Relaxed structures: P63/mcm Ta5N6(10-12) on P42/mnm GeO2(101)

1 cell of Ta5N6(10-12) on 3 of GeO2(101), with [1-210] along [10-1]; the film is strained by +1.6% and −3.9% in the plane and +1.0% along its normal. The learned potential PET-MAD placed the film on the substrate, for up to three pairs of terminations. DFT then relaxed up to 6 Å on each side of the interface, with the rest of the substrate held and the rest of the film rigid, and the same atoms of each slab alone.

The interface (48 Ge, 48 N, 96 O and 40 Ta atoms), relaxed in r2SCAN+rVV10:
232
Lattice="0 5.2558 0 -13.1987 0 0 0 0 46.08" pbc="T T F"
O -12.468 1.678 6.531
O -8.069 1.678 6.531
O -3.669 1.678 6.531
O -11.733 4.305 6.532
O -7.333 4.305 6.532
O -2.934 4.305 6.532
Ge -12.819 0.202 7.404
Ge -8.42 0.202 7.404
Ge -4.02 0.202 7.404
Ge -11.384 2.829 7.403
Ge -6.985 2.829 7.403
Ge -2.585 2.829 7.403
O -10.222 1.628 8.087
O -5.823 1.628 8.087
O -1.423 1.628 8.087
O -9.58 4.257 8.092
O -5.18 4.257 8.092
O -0.781 4.257 8.092
O -12.277 0.387 9.128
O -7.878 0.387 9.128
O -3.478 0.387 9.128
O -11.921 3.014 9.128
O -7.521 3.014 9.128
O -3.121 3.014 9.128
Ge -10.955 1.548 9.816
Ge -6.556 1.548 9.816
Ge -2.156 1.548 9.816
Ge -8.843 4.176 9.818
Ge -4.444 4.176 9.818
Ge -0.044 4.176 9.818
O -10.119 0.058 10.566
O -5.72 0.058 10.566
O -1.32 0.058 10.566
O -9.679 2.686 10.567
O -5.28 2.686 10.567
O -0.88 2.686 10.567
O -11.851 1.473 11.486
O -7.451 1.473 11.486
O -3.052 1.473 11.486
O -12.346 4.1 11.486
O -7.947 4.1 11.486
O -3.547 4.1 11.486
Ge -8.799 2.609 12.227
Ge -4.4 2.609 12.227
Ge 0 2.609 12.227
Ge -10.999 5.237 12.227
Ge -6.599 5.237 12.227
Ge -2.2 5.237 12.227
O -9.655 1.106 12.962
O -5.255 1.106 12.962
O -0.856 1.106 12.962
O -10.143 3.734 12.962
O -5.744 3.734 12.962
O -1.344 3.734 12.962
O -12.343 2.539 13.898
O -7.943 2.539 13.898
O -3.544 2.539 13.898
O -11.855 5.167 13.898
O -7.455 5.167 13.898
O -3.055 5.167 13.898
Ge -8.799 1.036 14.634
Ge -4.4 1.036 14.634
Ge 0 1.036 14.634
Ge -10.999 3.664 14.634
Ge -6.599 3.664 14.634
Ge -2.2 3.664 14.634
O -10.143 2.161 15.369
O -5.744 2.161 15.369
O -1.344 2.161 15.369
O -9.655 4.789 15.369
O -5.255 4.789 15.369
O -0.856 4.789 15.369
O -12.343 0.966 16.305
O -7.943 0.966 16.305
O -3.544 0.966 16.305
O -11.855 3.594 16.305
O -7.455 3.594 16.305
O -3.055 3.594 16.305
Ge -10.999 2.091 17.041
Ge -6.599 2.091 17.041
Ge -2.2 2.091 17.041
Ge -8.799 4.719 17.041
Ge -4.4 4.719 17.041
Ge 0 4.719 17.041
O -10.143 0.588 17.776
O -5.744 0.588 17.776
O -1.344 0.588 17.776
O -9.655 3.216 17.776
O -5.255 3.216 17.776
O -0.856 3.216 17.776
O -11.855 2.021 18.712
O -7.455 2.021 18.712
O -3.055 2.021 18.712
O -12.343 4.649 18.712
O -7.943 4.649 18.712
O -3.544 4.649 18.712
Ge -10.999 0.518 19.447
Ge -6.599 0.518 19.447
Ge -2.2 0.518 19.447
Ge -8.799 3.146 19.447
Ge -4.4 3.146 19.447
Ge 0 3.146 19.447
O -0.869 1.63 20.142
O -10.153 4.275 20.15
O -9.651 1.634 20.166
O -5.247 1.651 20.215
O -5.719 4.283 20.209
O -1.354 4.271 20.178
O -7.424 0.428 21.132
O -11.884 0.461 21.082
O -12.374 3.054 21.122
O -7.949 3.07 21.119
O -3.064 0.467 21.15
O -3.546 3.093 21.154
Ge -8.786 1.541 21.814
Ge -0.109 1.47 21.803
Ge -11.014 4.246 21.774
Ge -4.383 1.598 21.939
Ge -6.553 4.171 21.886
Ge -2.187 4.212 21.868
O -9.712 0.085 22.544
O -1.373 2.627 22.512
O -10.186 2.727 22.501
O -0.89 0.033 22.614
O -5.728 2.687 22.63
O -5.22 0.101 22.76
O -12.472 1.411 23.5
O -8.094 1.527 23.493
O -7.402 4.162 23.538
O -11.834 4.253 23.46
O -2.911 4.139 23.6
O -3.446 1.5 23.688
Ge -11.323 2.629 23.869
Ge -8.783 5.21 24.241
Ge -1.982 2.605 24.256
Ge -6.687 2.549 24.392
Ge -4.284 5.151 24.364
Ge 0.001 5.193 24.535
O -0.615 3.584 24.861
O -4.773 3.591 25.092
O -1.307 1.128 25.264
O -10.639 2.367 25.341
O -4.939 0.824 25.852
O -11.995 5.132 25.987
N -2.466 3.32 26.631
Ta -4.386 2.609 26.815
N -8.875 2.728 26.837
Ta -10.872 3.511 26.949
N -12.72 2.529 27.209
N -6.16 3.589 27.245
Ta -1.386 1.768 27.377
Ta -8.018 4.284 27.586
N -3.258 0.916 27.697
N -9.9 5.195 27.659
Ta -5.175 0.076 28.006
Ta -11.802 0.785 27.976
N -0.561 0.003 28.265
N -7.13 0.861 28.313
Ta -2.479 4.439 28.283
Ta -9.066 1.611 28.386
N -10.825 2.614 28.904
N -4.21 3.51 28.862
Ta -6.103 2.586 29.14
Ta -12.729 3.529 29.11
N -1.46 2.652 29.282
N -8.047 3.467 29.383
N -5.152 0.872 30.03
N -11.783 5.255 30.021
Ta -0.557 0.893 30.277
Ta -7.123 5.24 30.328
N -9.016 0.93 30.529
N -2.415 5.183 30.487
Ta -4.274 4.393 30.745
Ta -10.898 1.736 30.758
N -12.723 2.659 31.118
N -6.104 3.464 31.148
Ta -8.052 2.667 31.413
Ta -1.457 3.451 31.375
N -3.381 2.655 31.684
N -9.988 3.465 31.692
Ta -11.806 4.409 31.949
Ta -5.188 1.723 31.956
N -7.075 0.901 32.284
N -0.478 5.211 32.28
Ta -2.356 0.901 32.51
Ta -8.961 5.222 32.512
N -4.309 0.005 32.776
N -10.916 0.864 32.785
N -1.407 2.631 33.432
N -8.012 3.484 33.437
Ta -9.966 2.589 33.702
Ta -3.359 3.526 33.702
N -5.243 2.596 33.93
N -11.842 3.531 33.934
Ta -7.102 1.767 34.26
Ta -0.51 4.339 34.262
N -2.33 0.024 34.531
N -8.93 0.837 34.533
Ta -10.857 0.034 34.824
Ta -4.26 0.828 34.82
N -6.191 0.012 35.095
N -12.791 0.846 35.097
Ta -1.441 1.752 35.417
Ta -8.044 4.363 35.421
N -3.29 2.579 35.713
N -9.889 3.537 35.716
Ta -11.749 2.599 35.928
Ta -5.15 3.518 35.926
N -7.104 2.624 36.176
N -0.509 3.493 36.179
N -4.216 0.026 36.899
N -10.817 0.835 36.9
Ta -6.17 0.886 37.093
Ta -12.77 5.227 37.094
N -8.1 0.009 37.328
N -1.5 0.851 37.326
Ta -3.279 1.91 37.859
Ta -9.88 4.201 37.864
N -5.187 2.622 38.042
N -11.789 3.492 38.045
Ta -0.487 2.679 38.132
Ta -7.087 3.438 38.132
Ta -10.9 1.619 38.691
N -8.961 2.581 38.706
N -2.366 3.531 38.706
Ta -4.302 4.493 38.691
Ta -1.427 0.031 39.161
Ta -8.025 0.828 39.165
N -12.814 1.013 39.186
N -6.214 5.1 39.187
N -9.886 0.119 39.528
N -3.286 0.736 39.528

The strained slab of P63/mcm Ta5N6(10-12) alone (48 N and 40 Ta atoms), relaxed in r2SCAN+rVV10:
88
Lattice="0 5.2558 0 -13.1987 0 0 0 0 25.92" pbc="T T F"
N -8.863 2.725 6.517
N -2.265 3.349 6.517
N -12.614 2.444 6.921
Ta -4.178 2.62 6.904
Ta -10.777 3.454 6.905
N -6.016 3.63 6.922
Ta -1.31 1.85 7.339
Ta -7.91 4.224 7.34
N -3.22 0.87 7.37
N -9.818 5.204 7.373
Ta -5.098 0.034 7.957
Ta -11.698 0.784 7.956
N -7.066 0.845 8.115
N -0.466 5.229 8.113
Ta -8.987 1.597 8.195
Ta -2.387 4.479 8.193
N -10.722 2.628 8.76
N -4.122 3.444 8.758
Ta -6.042 2.577 8.98
Ta -12.641 3.497 8.979
N -1.393 2.641 9.154
N -7.993 3.433 9.156
N -5.118 0.855 9.896
N -11.717 5.221 9.896
Ta -0.478 0.862 10.15
Ta -7.078 5.212 10.153
N -2.344 5.178 10.35
N -8.943 0.896 10.352
Ta -10.792 1.711 10.618
Ta -4.193 4.365 10.614
N -12.651 2.623 10.976
N -6.052 3.452 10.978
Ta -1.385 3.432 11.247
Ta -7.985 2.641 11.252
N -3.31 2.635 11.54
N -9.911 3.441 11.542
Ta -5.13 1.702 11.803
Ta -11.73 4.375 11.804
N -7.004 0.878 12.137
N -0.406 5.188 12.133
Ta -2.285 0.878 12.363
Ta -8.889 5.199 12.366
N -10.844 0.841 12.638
N -4.238 5.238 12.629
N -1.335 2.608 13.285
N -7.94 3.461 13.29
Ta -9.894 2.566 13.556
Ta -3.288 3.503 13.555
N -5.172 2.573 13.783
N -11.771 3.509 13.787
Ta -7.031 1.745 14.113
Ta -0.439 4.316 14.115
N -2.259 0.002 14.385
N -8.859 0.814 14.387
Ta -10.786 0.012 14.678
Ta -4.189 0.805 14.673
N -6.12 5.245 14.948
N -12.72 0.823 14.95
Ta -1.369 1.729 15.271
Ta -7.972 4.341 15.274
N -3.218 2.556 15.566
N -9.818 3.515 15.569
Ta -11.678 2.576 15.782
Ta -5.078 3.496 15.78
N -7.033 2.601 16.029
N -0.438 3.47 16.032
N -4.145 0.003 16.752
N -10.746 0.812 16.753
Ta -6.098 0.863 16.946
Ta -12.699 5.204 16.947
N -1.429 0.828 17.179
N -8.028 5.242 17.181
Ta -3.208 1.887 17.713
Ta -9.809 4.178 17.718
N -5.116 2.599 17.895
N -11.717 3.469 17.898
Ta -0.416 2.656 17.985
Ta -7.016 3.415 17.985
Ta -10.829 1.597 18.544
Ta -4.23 4.471 18.544
N -8.889 2.558 18.559
N -2.295 3.508 18.559
Ta -1.355 0.008 19.015
Ta -7.954 0.805 19.018
N -12.743 0.99 19.039
N -6.143 5.077 19.041
N -9.814 0.096 19.382
N -3.215 0.714 19.382
